Relaxed surfaces of CaPdTe (F-43m)

Miller indices refer to the conventional cell with roughly a = 6.6 Å. A slab's termination, or an adsorbate's site, needn't be the most stable one. Unless it was free, the lattice is the bulk crystal's, which may come from another functional.

A (100) slab with H added as an adsorbate (6 Ca, 1 H, 6 Pd and 6 Te atoms, net moment 1 μB), relaxed in RPBE with the first 11 atoms held:
19
Lattice="6.7715 0 0 0 6.7715 0 0 0 25.1773" pbc="T T F"
Pd 1.693 5.079 6.864
Te 3.404 0.019 7.949
Te 6.754 3.366 7.949
Ca 6.643 0.12 7.996
Ca 3.514 3.265 7.996
Pd 1.693 1.693 9.653
Pd 5.079 5.079 9.68
Ca 3.362 0 11.339
Te 6.759 0 11.339
Ca 0.024 3.386 11.339
Te 3.399 3.386 11.339
Pd 5.072 1.728 13.051
Pd 1.655 5.09 13.078
Te 3.351 0.035 14.666
Te 0.025 3.359 14.66
Ca 3.462 3.481 14.769
Ca 6.663 6.697 14.775
Pd 1.731 1.64 16.198
H 1.01 2.33 17.46

A (100) slab with H added as an adsorbate (6 Ca, 1 H, 6 Pd and 6 Te atoms), relaxed in RPBE with the first 11 atoms held:
19
Lattice="6.7715 0 0 0 6.7715 0 0 0 25.1773" pbc="T T F"
Pd 1.693 5.079 6.864
Te 3.404 0.019 7.949
Te 6.754 3.366 7.949
Ca 6.643 0.12 7.996
Ca 3.514 3.265 7.996
Pd 1.693 1.693 9.653
Pd 5.079 5.079 9.68
Ca 3.362 0 11.339
Te 6.759 0 11.339
Ca 0.024 3.386 11.339
Te 3.399 3.386 11.339
Pd 4.948 1.819 13.066
Pd 2.302 4.69 13.509
H 6.329 2.693 13.576
Ca 0.447 0.349 14.523
Te 3.848 6.72 14.688
Pd 2.544 2.229 14.77
Ca 4.899 3.812 15.166
Te 1.144 4.166 15.978

A (100) slab with H added as an adsorbate (6 Ca, 1 H, 6 Pd and 6 Te atoms), relaxed in RPBE with the first 11 atoms held:
19
Lattice="6.7715 0 0 0 6.7715 0 0 0 25.1773" pbc="T T F"
Pd 1.693 5.079 6.864
Te 3.404 0.019 7.949
Te 6.754 3.366 7.949
Ca 6.643 0.12 7.996
Ca 3.514 3.265 7.996
Pd 1.693 1.693 9.653
Pd 5.079 5.079 9.68
Ca 3.362 0 11.339
Te 6.759 0 11.339
Ca 0.024 3.386 11.339
Te 3.399 3.386 11.339
Pd 5.079 1.693 13.005
Pd 1.693 5.079 13.031
H 5.08 5.08 14.23
Te 3.306 0.08 14.701
Te 0.08 3.308 14.701
Ca 3.581 3.575 14.683
Ca 6.578 6.585 14.684
Pd 1.695 1.696 15.988

A (100) slab (6 Ca, 6 Pd and 6 Te atoms), relaxed in RPBE with the first 11 atoms held:
18
Lattice="6.7715 0 0 0 6.7715 0 0 0 25.1773" pbc="T T F"
Pd 1.693 5.079 6.864
Te 3.404 0.019 7.949
Te 6.754 3.366 7.949
Ca 6.643 0.12 7.996
Ca 3.514 3.265 7.996
Pd 1.693 1.693 9.653
Pd 5.079 5.079 9.68
Ca 3.362 0 11.339
Te 6.759 0 11.339
Ca 0.024 3.386 11.339
Te 3.399 3.386 11.339
Pd 5.084 1.69 13.013
Pd 1.694 5.074 13.04
Te 6.762 3.397 14.727
Ca 3.518 3.5 14.68
Ca 6.651 6.648 14.683
Te 3.405 6.753 14.73
Pd 1.698 1.689 15.831
